Relaxed crystal structures

Fe3CoB3 (I-4m2), relaxed in r2SCAN:
{"group": "I-4m2", "cell": {"a": 2.929, "c": 14.08}, "sites": [["Fe", "2a", 0, 0, 0], ["Fe", "4e", 0, 0, 0.3974], ["Co", "2c", 0, 0.5, 0.25], ["B", "2d", 0, 0.5, 0.75], ["B", "4e", 0, 0, 0.153]]}

Fe3CoB3 (Cmcm), relaxed in r2SCAN:
{"group": "Cmcm", "cell": {"a": 2.894, "b": 28.484, "c": 2.923}, "sites": [["Fe", "4c", 0, 0.0409, 0.25], ["Fe", "4c", 0, 0.4064, 0.25], ["Fe", "4c", 0, 0.1463, 0.25], ["Co", "4c", 0, 0.7781, 0.25], ["B", "4c", 0, 0.4827, 0.25], ["B", "4c", 0, 0.3299, 0.25], ["B", "4c", 0, 0.7061, 0.25]]}

Fe3CoB3 (Cmcm), relaxed in r2SCAN:
{"group": "Cmcm", "cell": {"a": 2.997, "b": 7.694, "c": 10.406}, "sites": [["Fe", "8f", 0, 0.301, 0.1103], ["Fe", "4a", 0, 0, 0], ["Co", "4c", 0, 0.0176, 0.25], ["B", "8f", 0, 0.5976, 0.1155], ["B", "4c", 0, 0.735, 0.25]]}

Fe3CoB3 (Pnma), relaxed in r2SCAN:
{"group": "Pnma", "cell": {"a": 5.47, "b": 2.941, "c": 14.913}, "sites": [["Fe", "4c", 0.1631, 0.25, 0.0397], ["Co", "4c", 0.689, 0.25, 0.0993], ["Fe", "4c", 0.3353, 0.75, 0.1582], ["Fe", "4c", 0.0115, 0.25, 0.2242], ["B", "4c", 0.471, 0.75, 0.0269], ["B", "4c", 0.9558, 0.75, 0.1138], ["B", "4c", 0.7218, 0.75, 0.199]]}

Fe3CoB3 (Pmc21), relaxed in r2SCAN:
{"group": "Pmc2_1", "cell": {"a": 2.917, "b": 29.868, "c": 5.469}, "sites": [["Co", "2a", 0, 0.0166, 0.6791], ["Co", "2b", 0.5, 0.0477, 0.3149], ["Co", "2b", 0.5, 0.0819, 0.8301], ["Co", "2a", 0, 0.1168, 0.177], ["Fe", "2a", 0, 0.1468, 0.6726], ["Fe", "2b", 0.5, 0.1768, 0.3473], ["Fe", "2a", 0, 0.208, 0.027], ["Fe", "2a", 0, 0.2369, 0.5265], ["Fe", "2b", 0.5, 0.2685, 0.8503], ["Fe", "2a", 0, 0.3012, 0.1736], ["Fe", "2a", 0, 0.3289, 0.6741], ["Fe", "2b", 0.5, 0.3613, 0.35], ["Fe", "2a", 0, 0.3936, 0.0258], ["Fe", "2a", 0, 0.4213, 0.5261], ["Fe", "2b", 0.5, 0.4538, 0.85], ["Fe", "2a", 0, 0.4862, 0.174], ["B", "2b", 0.5, 0.0162, 0.9641], ["B", "2a", 0, 0.0484, 0.0314], ["B", "2a", 0, 0.0785, 0.5371], ["B", "2b", 0.5, 0.1085, 0.4732], ["B", "2b", 0.5, 0.1517, 0.9622], ["B", "2b", 0.5, 0.1976, 0.7362], ["B", "2b", 0.5, 0.2474, 0.2339], ["B", "2b", 0.5, 0.2901, 0.4647], ["B", "2b", 0.5, 0.3399, 0.9649], ["B", "2b", 0.5, 0.3826, 0.7348], ["B", "2b", 0.5, 0.4324, 0.2346], ["B", "2b", 0.5, 0.4751, 0.4653]]}

Fe3CoB3 (I41/amd), relaxed in r2SCAN:
{"group": "I4_1/amd", "origin": 1, "cell": {"a": 2.913, "c": 56.86}, "sites": [["Fe", "8e", 0, 0, 0.3953], ["Fe", "8e", 0, 0, 0.0781], ["Fe", "8e", 0, 0, 0.4482], ["Co", "8e", 0, 0, 0.2359], ["B", "8e", 0, 0, 0.1163], ["B", "8e", 0, 0, 0.0399], ["B", "8e", 0, 0, 0.2719]]}

Fe3CoB3 (Pnma), relaxed in r2SCAN:
{"group": "Pnma", "cell": {"a": 12.259, "b": 2.98, "c": 6.527}, "sites": [["Fe", "4c", 0.1524, 0.25, 0.9811], ["Co", "4c", 0.4557, 0.25, 0.7483], ["Fe", "4c", 0.1973, 0.25, 0.3778], ["Fe", "4c", 0.3718, 0.25, 0.1576], ["B", "4c", 0.4775, 0.25, 0.4369], ["B", "4c", 0.0358, 0.25, 0.4733], ["B", "4c", 0.2615, 0.25, 0.6786]]}

Fe3CoB3 (Pnma), relaxed in r2SCAN:
{"group": "Pnma", "cell": {"a": 12.112, "b": 2.967, "c": 6.565}, "sites": [["Fe", "4c", 0.1517, 0.25, 0.9841], ["Fe", "4c", 0.4523, 0.25, 0.75], ["Co", "4c", 0.1987, 0.25, 0.3777], ["Fe", "4c", 0.3727, 0.25, 0.1637], ["B", "4c", 0.4767, 0.25, 0.4368], ["B", "4c", 0.0396, 0.25, 0.4784], ["B", "4c", 0.2631, 0.25, 0.6822]]}

Fe3CoB3 (C2/m), relaxed in r2SCAN:
{"group": "C2/m", "cell": {"a": 9.522, "b": 2.899, "c": 8.623, "beta": 94.18}, "sites": [["Fe", "4i", 0.0378, 0, 0.3589], ["Fe", "4i", 0.1606, 0, 0.9207], ["Fe", "4i", 0.2407, 0, 0.628], ["Co", "4i", 0.4357, 0, 0.8724], ["B", "4i", 0.207, 0, 0.185], ["B", "4i", 0.3872, 0, 0.259], ["B", "4i", 0.4085, 0, 0.4653]]}
